Relaxed structures from a DFT study of interstitial C near the interface of SiO2 on 4H-SiC(1-100)

They can include metastable forms and reference structures, such as a clean host or a free molecule. Learned potentials proposed many of the starting structures, and made any amorphous part.

A periodic cell (C81H4O69Si112), relaxed in r2SCAN:
266
Lattice="12.3112 0 0 0 10.0772 0 -0.1149 0.7693 25.09" pbc="T T T"
Si 7.624 5.135 0.231
Si 4.53 5.241 0.181
C 7.756 7.041 0.22
C 1.493 7.157 0.233
C 4.603 7.154 0.174
H 3.039 10.003 0.166
Si 1.486 5.265 0.308
Si 10.753 5.118 0.358
C 10.741 7.008 0.377
Si 6.097 2.66 1.133
Si 3.03 2.757 1.13
C 6.071 4.547 1.075
C 9.161 4.518 1.147
Si 3.056 7.738 1.131
Si 6.161 7.743 1.065
Si 12.302 2.631 1.159
Si 9.192 2.674 1.228
C -0.004 4.515 1.176
C 3.036 4.65 1.188
Si 9.216 7.737 1.201
Si 12.284 7.738 1.177
C 3.048 9.608 1.192
C 6.171 9.627 1.154
C 9.2 9.633 1.176
C 12.242 9.617 1.191
Si 1.505 0.175 2.038
Si 4.597 0.182 2.017
C 1.531 2.067 2.034
C 4.555 2.079 2.007
Si 7.669 0.169 2.083
Si 10.731 0.167 2.093
C 7.637 2.064 2.063
C 10.75 2.062 2.073
Si 3.048 5.234 2.948
Si 6.109 5.198 2.886
Si 9.187 5.197 2.925
Si 12.288 5.186 2.948
C 3.054 7.122 2.92
C 6.15 7.098 2.862
C 12.289 7.087 2.939
C 9.211 7.093 2.952
Si 1.516 2.694 3.816
Si 4.574 2.696 3.797
Si 7.655 2.692 3.824
Si 10.747 2.691 3.833
C 1.514 4.583 3.842
C 4.585 4.586 3.811
C 7.648 4.58 3.805
C 10.734 4.579 3.819
Si 1.515 7.734 3.821
Si 4.604 7.739 3.783
Si 7.667 7.723 3.812
Si 10.752 7.72 3.834
C 1.505 9.622 3.818
C 4.598 9.627 3.799
C 7.671 9.611 3.841
C 10.741 9.609 3.85
Si 3.051 0.174 4.693
Si 6.126 0.177 4.701
Si 9.207 0.172 4.727
Si 12.285 0.175 4.717
C 3.047 2.07 4.698
C 6.115 2.071 4.688
C 9.204 2.07 4.713
C 12.286 2.072 4.71
Si 1.508 5.22 5.614
Si 4.589 5.22 5.583
Si 7.662 5.219 5.585
Si 10.741 5.219 5.596
C 1.513 7.114 5.605
C 4.598 7.117 5.57
C 7.67 7.112 5.589
C 10.75 7.11 5.608
Si 3.045 2.702 6.468
Si 6.126 2.701 6.455
Si 9.211 2.703 6.486
Si 12.28 2.704 6.482
C 3.054 4.592 6.493
C 6.122 4.589 6.463
C 9.207 4.592 6.481
C 12.272 4.593 6.497
Si -0.028 7.739 6.499
Si 3.059 7.739 6.477
Si 6.134 7.742 6.467
Si 9.211 7.741 6.485
C -0.027 9.627 6.492
C 3.048 9.627 6.473
C 6.131 9.63 6.473
C 9.215 9.629 6.497
C 4.59 2.078 7.325
C 7.665 2.081 7.348
Si 4.588 10.261 7.348
C 1.5 2.079 7.357
C 10.753 2.088 7.391
Si 1.51 10.262 7.37
Si 7.671 10.265 7.36
Si 10.754 10.266 7.386
Si 6.125 5.228 8.23
C 6.144 7.121 8.237
Si 3.057 5.226 8.277
Si 9.211 5.232 8.26
Si 12.266 5.229 8.279
C -0.034 7.122 8.286
C 3.062 7.12 8.264
C 9.214 7.125 8.263
Si 1.492 2.703 9.126
Si 4.595 2.712 9.077
Si 7.665 2.717 9.114
C 1.496 4.594 9.146
C 7.658 4.603 9.096
Si 4.62 7.74 9.132
Si 7.676 7.756 9.138
C 4.593 9.624 9.115
C 7.678 9.642 9.13
Si 10.756 2.72 9.18
C 4.612 4.601 9.163
C 10.731 4.612 9.207
Si 1.517 7.749 9.152
Si 10.735 7.755 9.178
C 1.506 9.635 9.151
C 10.761 9.644 9.165
C 3.057 2.057 9.918
C 6.112 2.084 9.955
C 9.198 2.091 10.01
Si 3.061 10.237 10.01
Si 6.126 10.277 9.979
Si 9.216 10.285 10.023
C -0.01 2.104 10.104
Si -0.018 10.277 10.075
Si 7.65 5.25 10.843
Si 1.495 5.247 10.91
C 1.523 7.138 10.934
C 4.661 7.128 10.916
C 7.68 7.147 10.921
Si 4.654 5.235 10.975
Si 10.726 5.271 11.013
C 10.717 7.164 10.99
Si 3.046 2.716 11.616
Si 6.071 2.699 11.709
C 3.045 4.604 11.739
C 6.134 9.693 11.742
Si 9.214 2.708 11.779
C 9.128 4.582 11.77
Si 3.114 7.715 11.775
Si -0.027 7.774 11.815
Si 6.169 7.819 11.803
C 3.072 9.585 11.804
C 9.218 9.71 11.803
Si -0.006 2.77 11.92
C 6.212 4.572 11.863
C -0.032 4.661 11.91
Si 9.174 7.834 11.855
C -0.014 9.639 11.872
C 4.526 2.107 12.597
C 7.611 2.142 12.612
Si 7.649 10.358 12.63
C 1.621 2.073 12.651
C 10.738 2.105 12.697
Si 1.563 10.248 12.695
Si 4.597 10.293 12.651
Si 10.754 10.31 12.744
O 8.709 4.957 13.146
O 3.303 6.95 13.232
O 12.241 7.105 13.317
Si 3.014 5.357 13.443
O 6.362 7.512 13.43
Si 7.168 4.464 13.537
O 8.955 7.587 13.485
Si 0.106 5.501 13.593
H 10.664 2.484 13.726
O 7.319 2.845 13.876
O 2.14 2.541 13.954
Si 3.785 2.799 14.136
H 4.638 9.835 14.056
O 7.599 9.764 14.144
O 1.588 5.267 14.182
O 1.682 9.789 14.245
O 4.033 4.429 14.314
Si 7.63 8.137 14.281
O 10.78 9.814 14.296
O 11.428 4.995 14.756
O 6.707 5.126 14.907
O 4.231 2.146 15.521
O 2.707 7.822 15.741
Si 1.704 9.104 15.706
O 7.586 7.908 15.87
Si 11.123 9.58 15.857
O 0.164 8.693 16.037
O 5.017 6.473 16.349
Si 11.304 4.884 16.368
Si 6.101 5.261 16.402
O 11.408 0.914 16.563
O 9.864 8.937 16.606
O 10.785 3.4 16.75
O 10.135 5.913 16.8
Si 3.942 7.584 16.781
O 2.26 10.175 16.807
Si 4.2 2.911 16.953
O 5.478 3.892 17.014
O 2.922 3.897 17.106
O 0.441 5.083 17.125
O 4.598 9.074 17.052
Si 8.458 8.399 17.19
O 7.371 5.543 17.343
Si 11.56 2.189 17.493
O 0.808 2.562 17.672
Si 3.597 10.191 17.745
Si 1.484 4.024 17.823
Si 8.817 6.145 17.758
O 4.171 1.624 17.959
O 7.642 9.536 18.062
O 3.241 7.119 18.171
O 10.978 2.01 18.979
O 8.568 3.802 19.204
C 9.284 4.964 19.198
O 3.259 9.574 19.215
O 1.76 4.344 19.384
Si 3.319 7.975 19.546
O 9.564 9.576 19.606
Si 7.969 9.948 19.626
O 10.209 5.147 19.953
O 7.772 1.451 20.104
O 4.76 7.612 20.179
O 11.659 7.999 20.344
O 2.044 7.573 20.425
Si 11.29 2.013 20.569
Si 8.484 2.874 20.585
O 7.036 8.975 20.556
Si 10.677 9.235 20.737
Si 1.189 4.259 20.897
O 0.188 2.985 21.013
O 11.594 10.552 20.996
Si 0.606 7.262 21.087
Si 6.05 7.798 21.124
O 0.432 5.661 21.179
O 9.895 2.467 21.256
O 6.836 6.378 21.269
O 7.831 3.952 21.643
O 2.434 4.042 21.956
O 9.67 8.909 21.955
Si 7.788 5.477 22.244
O 9.17 6.362 22.39
O 0.616 7.895 22.564
O 5.456 8.131 22.58
Si 9.338 7.834 23.081
O 2.946 8.929 23.115
Si 2.746 4.455 23.491
Si 1.412 8.77 23.64
Si 4.48 8.849 23.623
O 0.787 10.29 23.688
O 5.026 10.4 23.694
O 7.665 0.882 23.85
O 4.097 5.37 23.761
O 7.292 5.376 23.787
O 10.509 0.839 23.889
O 1.47 5.384 23.904
O 7.967 8.211 23.913
H 10.69 5.462 24.041
O 10.626 8.077 24.046
Si 6.183 1.072 24.543
Si 11.995 1.017 24.565
Si 9.086 1.184 24.598
O 2.86 3.218 24.578
O 5.948 2.681 24.744
O -0.087 2.637 24.767
O 9.096 2.807 24.814

A periodic cell (C81H4O69Si112), relaxed in r2SCAN:
266
Lattice="12.3112 0 0 0 10.0772 0 -0.1149 0.7693 25.09" pbc="T T T"
Si 7.631 5.14 0.168
Si 4.527 5.266 0.165
C 7.758 7.051 0.177
C 1.486 7.174 0.222
C 4.598 7.178 0.153
H 3.033 10.021 0.164
Si 10.749 5.134 0.337
Si 1.478 5.285 0.305
C 10.738 7.026 0.348
C 6.077 4.564 1.038
Si 6.162 7.758 1.04
Si 6.095 2.679 1.125
Si 3.026 2.774 1.116
C 9.156 4.53 1.123
Si 3.051 7.754 1.12
C 6.168 9.642 1.148
Si 12.295 2.643 1.152
Si 9.187 2.687 1.218
C 12.299 4.529 1.167
C 3.034 4.667 1.177
Si 9.21 7.745 1.178
Si 12.277 7.752 1.165
C 3.042 9.623 1.189
C 9.192 9.642 1.167
C 12.234 9.631 1.183
Si 1.498 0.187 2.032
Si 4.593 0.194 2.012
C 1.528 2.08 2.025
C 4.552 2.093 1.997
Si 7.665 0.18 2.078
Si 10.723 0.177 2.086
C 7.633 2.076 2.058
C 10.743 2.072 2.066
C 6.149 7.108 2.843
Si 3.045 5.244 2.94
Si 6.112 5.209 2.863
Si 9.182 5.205 2.907
Si 12.282 5.196 2.94
C 3.051 7.133 2.91
C 9.207 7.102 2.934
C 12.284 7.097 2.93
Si 1.513 2.702 3.81
Si 4.572 2.704 3.79
Si 7.651 2.699 3.82
Si 10.742 2.698 3.828
C 1.511 4.592 3.835
C 4.587 4.595 3.797
C 7.645 4.588 3.794
C 10.728 4.586 3.811
Si 1.511 7.742 3.814
Si 4.603 7.746 3.772
Si 7.665 7.729 3.8
Si 10.747 7.727 3.825
C 1.5 9.63 3.814
C 4.596 9.635 3.796
C 7.668 9.618 3.837
C 10.735 9.616 3.845
Si 3.048 0.18 4.691
Si 6.124 0.182 4.7
Si 9.203 0.177 4.726
Si 12.28 0.18 4.715
C 3.044 2.077 4.695
C 6.112 2.076 4.686
C 9.199 2.075 4.712
C 12.281 2.078 4.706
Si 1.505 5.223 5.61
Si 4.589 5.224 5.576
Si 7.659 5.222 5.578
Si 10.736 5.222 5.59
C 1.51 7.118 5.6
C 4.598 7.121 5.564
C 7.668 7.115 5.581
C 10.745 7.113 5.601
Si 3.042 2.703 6.467
Si 6.123 2.702 6.455
Si 9.207 2.704 6.487
Si 12.276 2.705 6.48
C 3.053 4.594 6.49
C 6.12 4.59 6.461
C 9.203 4.593 6.479
C 12.268 4.594 6.494
Si 3.058 7.74 6.474
Si 6.133 7.743 6.465
Si 9.207 7.741 6.483
Si 12.279 7.74 6.495
C 3.046 9.629 6.473
C 6.131 9.631 6.475
C 9.212 9.63 6.498
C 12.28 9.629 6.492
C 4.588 2.078 7.327
Si 4.588 10.259 7.349
C 1.496 2.079 7.357
C 7.662 2.08 7.353
C 10.749 2.087 7.394
Si 1.506 10.261 7.371
Si 7.67 10.263 7.368
Si 10.75 10.265 7.392
Si 6.123 5.225 8.231
C 6.144 7.118 8.238
Si 3.055 5.223 8.279
Si 9.207 5.229 8.261
Si 12.262 5.226 8.278
C -0.038 7.119 8.283
C 3.061 7.118 8.264
C 9.211 7.122 8.263
Si 1.488 2.699 9.128
Si 4.594 2.707 9.081
Si 7.663 2.71 9.122
C 1.49 4.59 9.149
C 7.655 4.597 9.101
Si 4.621 7.734 9.136
Si 7.675 7.75 9.147
C 4.596 9.619 9.119
C 7.68 9.636 9.143
Si 10.752 2.714 9.185
C 4.609 4.596 9.169
C 10.728 4.606 9.209
Si 1.513 7.744 9.15
Si 10.731 7.75 9.181
C 1.502 9.631 9.154
C 10.757 9.639 9.174
C 3.053 2.051 9.918
C 6.11 2.076 9.965
C 9.196 2.082 10.022
Si 3.061 10.23 10.008
Si 6.128 10.268 9.993
Si 9.218 10.276 10.046
C -0.013 2.099 10.111
Si -0.023 10.272 10.085
Si 1.486 5.238 10.917
Si 7.648 5.24 10.851
C 1.518 7.13 10.931
C 4.663 7.118 10.924
C 7.681 7.138 10.934
Si 4.65 5.225 10.985
Si 10.721 5.261 11.017
C 10.712 7.154 10.992
Si 3.04 2.704 11.618
Si 6.07 2.686 11.721
C 3.035 4.592 11.748
Si 9.212 2.691 11.794
C 9.125 4.567 11.776
Si 3.11 7.704 11.771
Si -0.031 7.766 11.813
Si 6.172 7.805 11.825
C 3.075 9.575 11.795
C 6.138 9.68 11.76
C 9.225 9.699 11.84
Si -0.011 2.757 11.931
C 6.21 4.561 11.878
C -0.043 4.652 11.928
Si 9.175 7.822 11.874
C -0.017 9.629 11.887
C 4.52 2.097 12.6
C 7.607 2.124 12.633
C 1.618 2.055 12.659
C 10.736 2.093 12.718
Si 1.571 10.227 12.693
Si 4.594 10.282 12.655
Si 7.649 10.336 12.667
Si 10.766 10.298 12.799
O 8.714 4.945 13.154
O 3.279 6.934 13.226
O 12.231 7.101 13.316
Si 7.174 4.455 13.549
Si 2.992 5.344 13.452
O 6.375 7.487 13.453
O 8.967 7.569 13.508
Si 0.081 5.504 13.616
H 10.667 2.481 13.743
O 7.32 2.837 13.893
O 2.135 2.528 13.961
Si 3.779 2.791 14.135
H 4.628 9.824 14.06
O 1.564 5.25 14.199
O 1.726 9.726 14.226
O 7.602 9.728 14.18
O 4.02 4.423 14.324
Si 7.642 8.099 14.327
O 10.846 9.854 14.381
O 11.38 5.069 14.802
O 6.75 5.109 14.941
O 4.233 2.124 15.509
O 2.812 7.737 15.712
Si 1.769 8.986 15.659
O 7.607 7.837 15.917
O 0.247 8.48 15.938
Si 11.202 9.381 15.897
Si 11.345 4.571 16.338
O 11.109 2.971 16.378
Si 6.146 5.2 16.435
O 5.078 6.412 16.444
O 9.938 8.651 16.562
Si 3.992 7.533 16.817
O 2.293 10.071 16.759
O 11.556 0.52 16.888
Si 4.244 2.867 16.949
O 5.558 3.801 17.006
O 3.017 3.91 17.148
O 0.431 4.872 17.138
O 10.038 5.206 17.065
O 4.641 9.026 17.086
Si 8.477 8.37 17.23
O 7.4 5.476 17.416
Si 11.794 1.972 17.461
O 1.045 2.37 17.61
Si 3.607 10.148 17.724
Si 1.556 3.894 17.83
O 4.19 1.575 17.936
O 7.738 9.664 17.968
Si 8.792 5.058 18.07
O 3.235 7.106 18.189
O 11.197 2.206 18.933
O 8.713 3.711 18.919
C 8.989 7.517 18.878
O 9.08 6.278 19.197
O 3.224 9.583 19.197
O 1.741 4.259 19.388
Si 3.31 7.993 19.547
Si 7.97 10.102 19.55
O 9.597 10.072 19.674
O 7.636 1.6 19.997
O 4.762 7.677 20.168
O 11.659 8.136 20.298
Si 8.463 2.982 20.364
O 2.038 7.601 20.429
Si 11.304 2.096 20.546
O 7.007 9.124 20.466
Si 10.648 9.373 20.69
Si 1.16 4.315 20.896
Si 0.57 7.338 21.042
O 11.624 10.652 21.018
O 9.861 2.596 21.081
O 0.14 3.08 21.122
O 0.364 5.727 21.055
Si 6.062 7.939 21.087
O 6.855 6.535 21.256
O 7.84 4.124 21.375
O 2.423 4.137 21.936
O 9.663 8.959 21.9
Si 7.816 5.571 22.145
O 9.222 6.409 22.321
O 0.595 7.902 22.547
O 5.469 8.264 22.545
Si 9.361 7.879 23.03
O 2.927 8.943 23.099
Si 2.736 4.497 23.481
Si 1.393 8.78 23.623
Si 4.462 8.899 23.609
O 4.089 5.406 23.745
O 7.349 5.388 23.705
O 0.772 10.3 23.68
O 4.973 10.46 23.717
O 7.646 0.89 23.846
O 10.494 0.86 23.877
O 1.452 5.413 23.897
O 7.984 8.225 23.874
H 10.69 5.477 24.019
O 10.634 8.113 24.019
Si 6.168 1.097 24.54
Si 11.982 1.031 24.553
Si 9.07 1.195 24.588
O 2.853 3.251 24.559
O 5.95 2.707 24.736
O -0.096 2.65 24.76
O 9.081 2.817 24.805

A periodic cell (C81H4O69Si112, charge -1, net moment 1 μB), relaxed in r2SCAN:
266
Lattice="12.3112 0 0 0 10.0772 0 -0.1149 0.7693 25.09" pbc="T T T"
C 4.656 7.154 0.087
Si 7.666 5.126 0.232
Si 4.57 5.249 0.156
C 7.789 7.033 0.222
C 1.525 7.155 0.214
H 3.079 10.004 0.154
Si 1.515 5.267 0.302
Si 10.778 5.118 0.351
C 10.768 7.011 0.363
Si 6.183 7.737 1.03
Si 6.124 2.658 1.128
Si 3.057 2.756 1.117
C 6.101 4.542 1.069
Si 3.106 7.734 1.076
C 6.195 9.622 1.146
Si 0.016 2.625 1.152
Si 9.218 2.669 1.229
C 0.023 4.512 1.172
C 9.196 4.513 1.16
C 3.068 4.649 1.176
Si 0.005 7.732 1.161
Si 9.242 7.731 1.198
C 3.077 9.603 1.177
C 9.225 9.627 1.174
C 12.267 9.611 1.183
Si 1.532 0.166 2.025
Si 4.623 0.173 2.005
C 1.558 2.061 2.028
C 4.579 2.072 2.002
Si 7.69 0.159 2.075
Si 10.755 0.159 2.086
C 7.661 2.057 2.064
C 10.777 2.054 2.073
C 6.166 7.091 2.847
Si -0.002 5.178 2.942
Si 3.072 5.229 2.934
Si 6.129 5.191 2.876
Si 9.21 5.188 2.927
C -0.002 7.079 2.93
C 3.082 7.117 2.891
C 9.231 7.085 2.953
Si 1.537 2.684 3.809
Si 4.592 2.686 3.791
Si 7.673 2.682 3.822
Si 10.768 2.68 3.832
C 1.536 4.575 3.837
C 4.603 4.577 3.808
C 7.666 4.571 3.805
C 10.757 4.569 3.823
Si 1.54 7.724 3.803
Si 4.623 7.729 3.769
Si 7.681 7.712 3.803
Si 10.772 7.71 3.829
C 1.524 9.612 3.811
C 4.616 9.618 3.795
C 7.689 9.601 3.839
C 10.761 9.599 3.848
Si -0.007 0.163 4.713
Si 3.068 0.162 4.688
Si 6.143 0.165 4.698
Si 9.224 0.16 4.724
C -0.005 2.061 4.71
C 3.064 2.059 4.698
C 6.132 2.059 4.689
C 9.222 2.058 4.714
Si 1.521 5.207 5.61
Si 4.599 5.207 5.58
Si 7.672 5.206 5.584
Si 10.755 5.206 5.597
C 1.526 7.102 5.596
C 4.608 7.104 5.566
C 7.679 7.099 5.586
C 10.762 7.097 5.606
Si -0.02 2.689 6.483
Si 3.054 2.687 6.469
Si 6.136 2.686 6.455
Si 9.222 2.688 6.487
C -0.028 4.579 6.5
C 3.062 4.578 6.497
C 6.13 4.574 6.465
C 9.218 4.578 6.483
Si -0.017 7.724 6.496
Si 3.069 7.724 6.475
Si 6.143 7.727 6.467
Si 9.219 7.725 6.484
C -0.016 9.613 6.492
C 3.058 9.613 6.473
C 6.142 9.614 6.474
C 9.226 9.614 6.498
C 4.598 2.062 7.327
Si 4.598 10.243 7.348
C 1.508 2.064 7.362
C 7.675 2.064 7.351
C 10.763 2.072 7.396
Si 1.518 10.246 7.373
Si 7.681 10.247 7.364
Si 10.763 10.249 7.39
Si 6.125 5.21 8.233
C 6.146 7.102 8.24
Si 3.055 5.208 8.284
Si 9.214 5.214 8.263
Si 12.268 5.211 8.284
C -0.033 7.104 8.286
C 3.063 7.103 8.267
C 9.216 7.107 8.265
Si 1.491 2.684 9.134
Si 4.596 2.692 9.08
Si 7.668 2.695 9.12
C 7.66 4.582 9.096
Si 4.622 7.718 9.14
Si 7.677 7.735 9.147
C 4.597 9.603 9.117
C 7.684 9.621 9.137
Si 10.758 2.701 9.187
C 1.49 4.575 9.16
C 4.609 4.581 9.169
C 10.732 4.593 9.216
Si 1.516 7.729 9.155
Si 10.734 7.735 9.185
C 1.505 9.617 9.156
C 10.763 9.624 9.171
C 3.057 2.035 9.92
C 6.112 2.06 9.955
C 9.201 2.069 10.02
Si 3.063 10.214 10.012
Si 6.129 10.254 9.985
Si 9.22 10.262 10.039
C -0.012 2.088 10.116
Si -0.021 10.259 10.088
Si 7.643 5.225 10.845
Si 1.474 5.224 10.935
C 1.513 7.115 10.935
C 4.657 7.104 10.927
C 7.676 7.123 10.932
Si 4.641 5.21 10.986
Si 10.715 5.248 11.029
C 10.708 7.141 10.998
Si 3.034 2.688 11.62
Si 6.063 2.671 11.71
C 6.133 9.671 11.747
Si 9.209 2.678 11.794
C 3.026 4.577 11.752
C 9.116 4.555 11.777
Si 3.105 7.686 11.78
Si -0.034 7.754 11.817
Si 6.167 7.797 11.825
C 3.071 9.558 11.799
C 9.217 9.685 11.824
Si -0.019 2.744 11.943
C 6.201 4.542 11.852
Si 9.165 7.809 11.879
C -0.024 9.616 11.883
C 12.251 4.642 11.96
C 4.515 2.082 12.596
C 7.601 2.115 12.617
Si 7.645 10.331 12.648
C 1.609 2.035 12.657
C 10.728 2.072 12.725
Si 1.562 10.207 12.699
Si 4.592 10.268 12.653
Si 10.751 10.272 12.795
O 8.688 4.939 13.148
O 3.268 6.91 13.23
O 12.235 7.106 13.322
Si 7.142 4.441 13.527
Si 2.971 5.321 13.463
O 6.363 7.508 13.452
O 8.944 7.566 13.508
Si 0.052 5.513 13.667
H 10.652 2.462 13.751
O 7.306 2.825 13.875
O 2.123 2.504 13.957
Si 3.766 2.763 14.14
H 4.633 9.808 14.056
O 1.544 5.234 14.211
O 1.699 9.698 14.227
O 7.598 9.746 14.162
O 3.988 4.392 14.329
Si 7.628 8.118 14.335
O 10.787 9.773 14.351
O 6.585 5.117 14.84
O 11.358 5.169 14.888
O 4.211 2.074 15.503
O 2.793 7.742 15.723
Si 1.742 8.99 15.684
O 7.588 7.904 15.922
Si 11.137 9.419 15.907
O 0.203 8.544 15.994
Si 6.142 5.145 16.404
Si 11.294 4.793 16.477
O 5.102 6.4 16.482
O 10.931 3.212 16.56
O 9.902 8.708 16.644
O 11.46 0.704 16.696
Si 3.989 7.51 16.83
O 2.268 10.093 16.758
Si 4.193 2.834 16.941
O 5.478 3.784 16.987
O 2.946 3.857 17.087
O 4.611 9.016 17.092
O 0.457 4.988 17.171
O 7.544 5.124 17.152
O 10.151 5.607 17.273
Si 8.397 8.487 17.27
Si 11.651 2.076 17.464
O 0.9 2.457 17.655
Si 3.576 10.127 17.74
Si 1.524 3.944 17.831
O 4.145 1.561 17.948
O 7.747 9.871 17.909
Si 8.758 5.489 18.154
O 3.183 7.084 18.169
C 8.19 7.198 18.606
O 11.059 2.072 18.954
O 6.943 7.312 19.139
O 8.903 4.223 19.18
O 3.166 9.551 19.196
O 1.807 4.302 19.38
Si 3.293 7.956 19.543
Si 7.986 10.239 19.507
O 9.57 9.79 19.61
O 7.879 1.789 19.857
O 4.721 7.644 20.149
Si 8.593 3.182 20.393
O 2 7.556 20.406
O 11.619 8.068 20.358
O 7.004 9.398 20.499
Si 11.311 2.079 20.553
Si 6.234 7.901 20.744
Si 10.629 9.321 20.73
Si 1.21 4.285 20.881
O 0.244 2.995 21.025
O 11.555 10.627 21.047
O 0.369 5.666 21.096
Si 0.564 7.284 21.064
O 9.954 2.709 21.152
O 6.887 6.55 21.45
O 7.851 4.092 21.533
O 2.455 4.099 21.94
O 9.635 8.944 21.941
Si 7.834 5.561 22.242
O 5.534 8.352 22.311
O 9.27 6.373 22.399
O 0.62 7.869 22.562
Si 9.359 7.858 23.069
O 2.976 8.912 23.075
Si 4.571 8.858 23.444
Si 2.773 4.465 23.481
Si 1.452 8.757 23.606
O 0.812 10.276 23.677
O 5.005 10.44 23.708
O 7.403 5.338 23.805
O 4.131 5.357 23.751
O 10.529 0.846 23.884
O 7.682 0.877 23.857
O 1.491 5.385 23.899
O 7.992 8.202 23.922
H 10.714 5.45 24.039
O 10.645 8.114 24.041
Si 12.021 1.007 24.55
Si 6.192 1.073 24.527
Si 9.103 1.181 24.592
O 2.877 3.221 24.565
O 5.975 2.684 24.744
O -0.06 2.628 24.764
O 9.121 2.802 24.819
